Relaxed structures: Fr2KAlCl6

Films of Fr2KAlCl6 with (110) faces were cut to different thicknesses. Each has the bulk's composition, and bare surfaces. Indices refer to the conventional cell of the ordered crystal (Fm-3m). The in-plane lattice was held at the bulk's, and all atoms relaxed.

Fr2KAlCl6 (Fm-3m), relaxed in r2SCAN (VASP):
{"group": "Fm-3m", "cell": {"a": 10.696}, "sites": [["Al", "4b", 0, 0, 0.5], ["Cl", "24e", 0, 0, 0.2815], ["Fr", "8c", 0.25, 0.25, 0.25], ["K", "4a", 0, 0, 0]]}

The (110) surface of Fr2KAlCl6 (Fm-3m), 7.5 Å film, relaxed in r2SCAN (VASP):
20
Lattice="7.5648 0 0 0 10.6983 0 0 0 20.0438" pbc="T T F"
Cl 2.1 0 6.698
Cl 5.465 0 6.698
K 3.782 5.349 7.929
Al 3.782 0 8.187
Fr 0 2.374 8.287
Cl 3.782 2.374 8.286
Fr 0 8.325 8.287
Cl 3.782 8.324 8.286
Cl 2.161 0 10.031
Cl 5.404 0 10.031
Cl 1.621 5.349 10.013
Cl 5.944 5.349 10.013
Cl 0 2.975 11.757
Fr 3.782 2.975 11.757
Cl 0 7.723 11.757
Fr 3.782 7.723 11.757
Al 0 5.349 11.856
K 0 0 12.115
Cl 1.683 5.349 13.346
Cl 5.882 5.349 13.346

The (110) surface of Fr2KAlCl6 (Fm-3m), 7.5 Å film, relaxed in PBEsol (VASP):
20
Lattice="7.4996 0 0 0 10.6061 0 0 0 20.0438" pbc="T T F"
Cl 2.064 0 6.742
Cl 5.436 0 6.742
K 3.75 5.303 7.921
Al 3.75 0 8.229
Fr 0 2.32 8.333
Cl 3.75 2.367 8.314
Cl 3.75 8.239 8.314
Fr 0 8.286 8.333
Cl 1.607 5.303 9.982
Cl 5.893 5.303 9.982
Cl 2.143 0 10.062
Cl 5.357 0 10.062
Cl 0 2.936 11.73
Fr 3.75 2.983 11.711
Fr 3.75 7.623 11.711
Cl 0 7.67 11.73
Al 0 5.303 11.814
K 0 0 12.123
Cl 1.686 5.303 13.302
Cl 5.813 5.303 13.302

The (110) surface of Fr2KAlCl6 (Fm-3m), 11.2 Å film, relaxed in r2SCAN (VASP):
30
Lattice="7.5648 0 0 0 10.6983 0 0 0 23.7936" pbc="T T F"
Cl 2.101 0 6.553
Cl 5.464 0 6.553
Al 3.782 0 8.043
K 3.782 5.349 8.107
Fr 0 2.366 8.227
Cl 3.782 2.39 8.187
Fr 0 8.333 8.227
Cl 3.782 8.308 8.187
Cl 2.158 0 9.843
Cl 5.407 0 9.843
Cl 1.647 5.349 10.217
Cl 5.918 5.349 10.217
K 0 0 11.897
Fr 3.782 2.648 11.897
Cl 0 3.024 11.897
Al 0 5.349 11.897
Cl 0 7.674 11.897
Fr 3.782 8.05 11.897
Cl 1.647 5.349 13.576
Cl 5.918 5.349 13.576
Cl 2.158 0 13.951
Cl 5.407 0 13.951
Fr 0 2.366 15.567
Cl 3.782 2.39 15.606
Fr 0 8.333 15.567
Cl 3.782 8.308 15.606
K 3.782 5.349 15.687
Al 3.782 0 15.75
Cl 2.101 0 17.24
Cl 5.464 0 17.24

The (110) surface of Fr2KAlCl6 (Fm-3m), 11.2 Å film, relaxed in PBEsol (VASP):
30
Lattice="7.4996 0 0 0 10.6061 0 0 0 23.7936" pbc="T T F"
Cl 2.063 0 6.594
Cl 5.436 0 6.594
Al 3.75 0 8.081
K 3.75 5.303 8.137
Cl 3.75 2.374 8.226
Cl 3.75 8.232 8.226
Fr 0 2.307 8.279
Fr 0 8.299 8.279
Cl 2.139 0 9.874
Cl 5.361 0 9.874
Cl 1.64 5.303 10.225
Cl 5.86 5.303 10.225
K 0 0 11.897
Fr 3.75 2.615 11.897
Cl 0 2.982 11.897
Al 0 5.303 11.897
Cl 0 7.624 11.897
Fr 3.75 7.991 11.897
Cl 1.64 5.303 13.569
Cl 5.86 5.303 13.569
Cl 2.139 0 13.919
Cl 5.361 0 13.919
Fr 0 2.307 15.515
Fr 0 8.299 15.515
Cl 3.75 2.374 15.567
Cl 3.75 8.232 15.567
Al 3.75 0 15.713
K 3.75 5.303 15.657
Cl 2.063 0 17.2
Cl 5.436 0 17.2

The (110) surface of Fr2KAlCl6 (Fm-3m), 15.0 Å film, relaxed in r2SCAN (VASP):
40
Lattice="7.5648 0 0 0 10.6983 0 0 0 27.5434" pbc="T T F"
Cl 2.104 0 6.588
Cl 5.46 0 6.588
K 3.782 5.349 8.005
Al 3.782 0 8.085
Fr 0 2.36 8.227
Cl 3.782 2.384 8.224
Fr 0 8.338 8.227
Cl 3.782 8.315 8.224
Cl 2.152 0 9.89
Cl 5.413 0 9.89
Cl 1.641 5.349 10.096
Cl 5.923 5.349 10.096
Cl 0 3.015 11.805
Al 0 5.349 11.781
Cl 0 7.683 11.805
Fr 3.782 2.656 11.879
Fr 3.782 8.042 11.879
K 0 0 11.995
Cl 1.659 5.349 13.423
Cl 5.906 5.349 13.423
Cl 2.123 0 14.12
Cl 5.442 0 14.12
K 3.782 5.349 15.548
Cl 3.782 2.334 15.738
Fr 0 2.693 15.665
Fr 0 8.005 15.665
Cl 3.782 8.364 15.738
Al 3.782 0 15.762
Cl 2.141 0 17.447
Cl 5.424 0 17.447
Cl 1.631 5.349 17.653
Cl 5.934 5.349 17.653
Cl 0 2.966 19.319
Fr 3.782 2.989 19.317
Cl 0 7.733 19.319
Fr 3.782 7.709 19.317
K 0 0 19.539
Al 0 5.349 19.459
Cl 1.678 5.349 20.955
Cl 5.887 5.349 20.955

The (110) surface of Fr2KAlCl6 (Fm-3m), 15.0 Å film, relaxed in PBEsol (VASP):
40
Lattice="7.4996 0 0 0 10.6061 0 0 0 27.5434" pbc="T T F"
Cl 2.07 0 6.642
Cl 5.43 0 6.642
K 3.75 5.303 8.041
Al 3.75 0 8.139
Fr 0 2.297 8.292
Cl 3.75 2.368 8.277
Cl 3.75 8.238 8.277
Fr 0 8.309 8.292
Cl 2.13 0 9.937
Cl 5.37 0 9.937
Cl 1.633 5.303 10.105
Cl 5.866 5.303 10.105
Cl 0 2.975 11.811
Al 0 5.303 11.781
Cl 0 7.631 11.811
Fr 3.75 2.629 11.887
Fr 3.75 7.977 11.887
K 0 0 12.018
Cl 1.653 5.303 13.418
Cl 5.846 5.303 13.418
Cl 2.097 0 14.125
Cl 5.403 0 14.125
K 3.75 5.303 15.526
Cl 3.75 2.328 15.733
Fr 0 2.674 15.657
Fr 0 7.932 15.657
Cl 3.75 8.278 15.733
Al 3.75 0 15.763
Cl 2.116 0 17.439
Cl 5.383 0 17.439
Cl 1.62 5.303 17.607
Cl 5.879 5.303 17.607
Cl 0 2.935 19.267
Fr 3.75 3.006 19.251
Fr 3.75 7.6 19.251
Cl 0 7.671 19.267
Al 0 5.303 19.405
K 0 0 19.503
Cl 1.68 5.303 20.902
Cl 5.82 5.303 20.902
